Relaxed structures: CsBa2AsBr2

In CsBa2AsBr2, a fraction x of the Cs atoms was replaced by K. Every composition used one cell of 12 atoms with 2 of these sites, and the atoms and the lattice relaxed.

CsBa2AsBr2 (Amm2), relaxed in PBE:
{"group": "Amm2", "cell": {"a": 13.112, "b": 4.72, "c": 8.171}, "sites": [["As", "2a", 0, 0, 0.0001], ["Ba", "4c", 0.1396, 0, 0.6666], ["Br", "4c", 0.3177, 0, 0.3333], ["Cs", "2b", 0.5, 0, 0.6667]]}

KBa2AsBr2 (Amm2), relaxed in PBE:
{"group": "Amm2", "cell": {"a": 12.601, "b": 4.646, "c": 8.043}, "sites": [["As", "2a", 0, 0, 0.0001], ["Ba", "4c", 0.1462, 0, 0.6666], ["Br", "4c", 0.335, 0, 0.3333], ["K", "2b", 0.5, 0, 0.6667]]}
